Relaxed structures: Cc Cu2SiS3(010) on I-42d CuGaS2(110)

1 cell of Cu2SiS3(010) on 1 of CuGaS2(110), with [100] along [1-11]; the film is strained by +2.9% and +2.1% in the plane and −1.9% along its normal. The learned potential PET-MAD placed the film on the substrate, for up to three pairs of terminations. DFT then relaxed up to 6 Å on each side of the interface, with the rest of the substrate held and the rest of the film rigid, and the same atoms of each slab alone.

The interface (28 Cu, 12 Ga, 48 S and 8 Si atoms), relaxed in r2SCAN+rVV10:
96
Lattice="6.4373 0 0 -2.0646 6.0972 0 0 0 56" pbc="T T F"
S 3.248 2.337 6.551
S -1.048 5.406 6.875
Ga 2.928 0.373 7.395
Cu 5.068 3.237 7.404
Cu 2.353 2.87 8.572
Ga 4.312 6.092 8.747
S 0.088 2.283 8.783
S 2.195 5.25 8.75
S 3.263 2.287 10.616
Ga -1.013 3.061 10.627
S -1.018 5.346 10.634
Cu 1.143 6.093 10.612
Cu 0 0 12.503
S 0.029 2.285 12.504
Ga 2.186 3.049 12.503
S 2.218 5.337 12.501
Ga 3.219 0 14.378
S 3.25 2.288 14.38
Cu -1.032 3.049 14.378
S -1.003 5.334 14.377
Ga 0 0 16.254
S 0.031 2.288 16.252
Cu 2.186 3.049 16.254
S 2.216 5.334 16.256
Cu 3.219 0 18.13
S 3.248 2.285 18.128
Ga -1.032 3.049 18.13
S -1.001 5.337 18.132
Cu 0 0 20.006
S 0.029 2.285 20.007
Ga 2.186 3.049 20.006
S 2.218 5.337 20.004
Ga 3.219 0 21.881
S 3.25 2.288 21.883
Cu -1.032 3.049 21.881
S -1.003 5.334 21.88
S 0.034 2.289 23.746
Cu 2.184 3.057 23.747
Ga 0.002 0.002 23.753
S 2.215 5.341 23.767
S 3.251 2.293 25.612
Ga -1.024 3.055 25.623
S -0.996 5.339 25.622
Cu 3.231 0.004 25.658
Cu 0.038 0.004 27.509
S 0.022 2.283 27.498
Ga 2.176 3.011 27.496
S 2.229 5.344 27.547
S 3.294 2.153 29.319
S -0.881 5.392 29.34
Si 1.144 6.034 29.344
Cu -1.008 3.088 29.384
S 2.245 5.369 31.015
Cu 2.216 3.096 31.138
Cu 0.039 0.049 31.176
S 0.053 2.332 31.246
Cu 3.288 0.025 32.907
Si 5.387 2.939 32.938
S 3.368 2.328 32.954
S -0.951 5.214 33.011
S 0.091 2.163 34.686
Cu 2.262 3.09 34.796
S 2.337 5.39 34.765
Si 4.357 5.992 34.768
S -0.968 5.384 36.45
Cu -0.972 3.093 36.522
Cu 3.285 0.043 36.614
S 3.281 2.334 36.688
Cu 0.076 0.043 38.34
S 0.147 2.343 38.373
Si 2.168 2.943 38.368
S 2.279 5.212 38.452
S 3.31 2.163 40.117
Cu -0.957 3.09 40.226
S -0.882 5.39 40.196
Si 1.139 5.992 40.198
S 2.251 5.384 41.88
Cu 0.066 0.043 42.044
Cu 2.247 3.093 41.952
S 0.063 2.334 42.118
Cu 3.295 0.043 43.77
S 3.366 2.343 43.803
Si 5.387 2.943 43.799
S -0.94 5.212 43.882
S 0.079 2.156 45.556
S 2.347 5.383 45.603
Si 4.374 5.979 45.647
Cu 2.25 3.08 45.713
S -0.959 5.37 47.321
Cu -0.954 3.054 47.452
Cu 1.278 6.039 47.538
S 3.291 2.27 47.583
Cu 6.064 0.283 48.685
Si 1.883 3.306 48.725
S 0.143 2.385 49.369
S 2.227 5.208 49.462

The strained slab of Cc Cu2SiS3(010) alone (16 Cu, 24 S and 8 Si atoms), relaxed in r2SCAN+rVV10:
48
Lattice="6.4373 0 0 -2.0646 6.0972 0 0 0 33.6" pbc="T T F"
S 3.278 2.18 6.615
S -0.896 5.466 6.73
Si 2.908 0.292 7.411
Cu 5.059 3.351 7.37
Cu 2.285 2.944 8.524
S 2.265 5.295 8.492
Cu 0.049 0.026 8.627
S 0.059 2.331 8.774
Cu 3.333 0.041 10.358
S 3.376 2.345 10.484
Si 5.402 2.94 10.461
S -0.952 5.218 10.538
S 0.095 2.177 12.21
Cu 2.265 3.103 12.32
S 2.341 5.404 12.289
Si 4.361 6.006 12.291
Cu -0.968 3.107 14.045
S -0.964 5.398 13.973
Cu 3.289 0.057 14.137
S 3.285 2.347 14.211
Cu 0.08 0.056 15.863
S 0.151 2.357 15.896
Si 2.172 2.957 15.892
S 2.283 5.226 15.976
S 3.313 2.177 17.64
Cu -0.953 3.103 17.75
S -0.878 5.404 17.719
Si 1.142 6.006 17.722
S 2.255 5.398 19.404
Cu 2.251 3.107 19.476
Cu 0.07 0.057 19.567
S 0.066 2.347 19.642
Cu 3.298 0.056 21.294
S 3.37 2.357 21.326
Si 5.39 2.957 21.322
S -0.936 5.226 21.406
S 0.083 2.17 23.079
S 2.351 5.397 23.127
Cu 2.254 3.093 23.236
Si 4.378 5.992 23.17
S -0.955 5.384 24.845
Cu -0.951 3.068 24.975
S 3.295 2.284 25.107
Cu 1.281 6.052 25.061
Cu 6.068 0.296 26.208
Si 1.887 3.32 26.248
S 0.147 2.399 26.892
S 2.231 5.222 26.985
